Relaxed point defects in TiGe2 (Cmcm)

Each is one defect in a periodic cell, named by the atoms that it adds and removes. Nearby atoms may have rearranged, and its site needn't be the most stable one. Unless it was free, the lattice is the bulk crystal's, which may come from another functional.

P in place of one Ti atom (Ge36PTi17), relaxed in r2SCAN:
54
Lattice="-5.485 7.1781 -3.674 5.485 7.1781 -3.674 -1.8283 -7.1781 -7.348" pbc="T T T"
Ge -3.643 3.559 -11.967
Ge -0.019 3.559 -11.965
Ti -1.83 5.632 -11.933
Ge -5.492 -0.88 -10.108
Ge -1.828 -0.893 -10.11
Ge 1.835 -0.878 -10.11
Ti -3.645 1.503 -10.105
Ti -0.014 1.5 -10.102
Ge -1.829 3.575 -10.112
Ge -5.378 3.683 -10.098
Ge 1.73 3.662 -10.104
Ge -3.665 6.308 -10.105
Ge 0.008 6.31 -10.104
Ti -1.827 8.68 -10.097
Ge -1.824 -3.506 -8.361
Ti -3.656 -1.532 -8.288
Ti 0 -1.527 -8.288
Ge -5.532 0.842 -8.291
Ge 1.875 0.842 -8.288
Ge -1.829 0.854 -8.261
Ti -1.828 5.633 -8.274
Ti 1.814 5.645 -8.255
Ge 0.004 8.051 -8.261
Ti 0.004 12.811 -8.287
Ge -0.021 3.55 -8.247
Ge -3.635 3.557 -8.243
Ge 3.655 3.671 -8.164
P -1.808 -4.946 -6.431
Ge -1.828 -0.889 -6.421
Ti -3.66 1.489 -6.426
Ti -0.003 1.485 -6.413
Ge 1.799 3.547 -6.414
Ge -5.46 3.56 -6.412
Ge -1.825 3.559 -6.413
Ge -3.628 6.291 -6.426
Ge -0.009 6.271 -6.434
Ge 3.634 6.314 -6.423
Ti -1.826 8.669 -6.443
Ti 1.827 8.666 -6.431
Ge -0.003 10.747 -6.448
Ti 0.012 -1.517 -4.566
Ge -1.839 0.878 -4.593
Ge 1.831 0.858 -4.588
Ge -3.655 3.576 -4.589
Ge -0.007 3.57 -4.579
Ge 3.659 3.583 -4.607
Ti -1.815 5.62 -4.585
Ti 1.811 5.62 -4.587
Ge -3.699 8.014 -4.576
Ge -0.003 8.031 -4.603
Ge 3.702 8.027 -4.567
Ti -0.003 1.491 -2.758
Ge -1.847 3.544 -2.763
Ge 1.849 3.545 -2.773

P in place of one Ge atom (Ge35PTi18), relaxed in r2SCAN:
54
Lattice="-5.485 7.1781 -3.674 5.485 7.1781 -3.674 -1.8283 -7.1781 -7.348" pbc="T T T"
Ge -3.656 3.597 -11.944
Ge 0 3.593 -11.941
Ti -1.824 5.653 -11.935
Ge -5.475 -0.878 -10.11
Ge -1.838 -0.895 -10.119
Ge 1.829 -0.876 -10.099
Ti -3.656 1.533 -10.1
Ti -0.001 1.527 -10.102
Ge -5.482 3.584 -10.101
Ge -1.829 3.58 -10.098
Ge 1.825 3.581 -10.101
Ge -3.646 6.29 -10.094
Ge -0.008 6.29 -10.093
Ti -1.828 8.713 -10.108
Ge -1.828 -3.587 -8.263
Ti -3.658 -1.528 -8.27
Ti -0.002 -1.525 -8.266
Ge -5.474 0.875 -8.257
Ge -1.83 0.854 -8.281
Ge 1.818 0.879 -8.255
Ge -3.647 3.592 -8.26
Ge -0.01 3.59 -8.258
Ge 3.658 3.589 -8.27
Ti 1.83 5.65 -8.268
Ge 0.007 8.067 -8.279
Ti 0.004 12.828 -8.263
Ti -1.829 5.603 -8.215
Ti -1.828 -5.654 -6.423
Ge -1.829 -0.887 -6.431
Ti -3.612 1.58 -6.433
Ti -0.046 1.58 -6.431
Ge -5.484 3.594 -6.429
P -1.83 3.586 -6.426
Ge 1.827 3.594 -6.429
Ge -3.673 6.323 -6.432
Ge 0.017 6.322 -6.433
Ge 3.658 6.288 -6.423
Ti -1.829 8.71 -6.435
Ti 1.828 8.705 -6.431
Ge 0.004 10.765 -6.429
Ti -0.001 -1.526 -4.593
Ge -1.829 0.855 -4.581
Ge 1.821 0.887 -4.605
Ge -3.647 3.592 -4.604
Ge -0.009 3.591 -4.604
Ge 3.657 3.593 -4.592
Ti -1.83 5.602 -4.642
Ti 1.827 5.651 -4.592
Ge -3.653 8.065 -4.59
Ge -0.005 8.062 -4.591
Ge 3.657 8.055 -4.591
Ti 0 1.528 -2.757
Ge -1.829 3.58 -2.759
Ge 1.824 3.587 -2.756
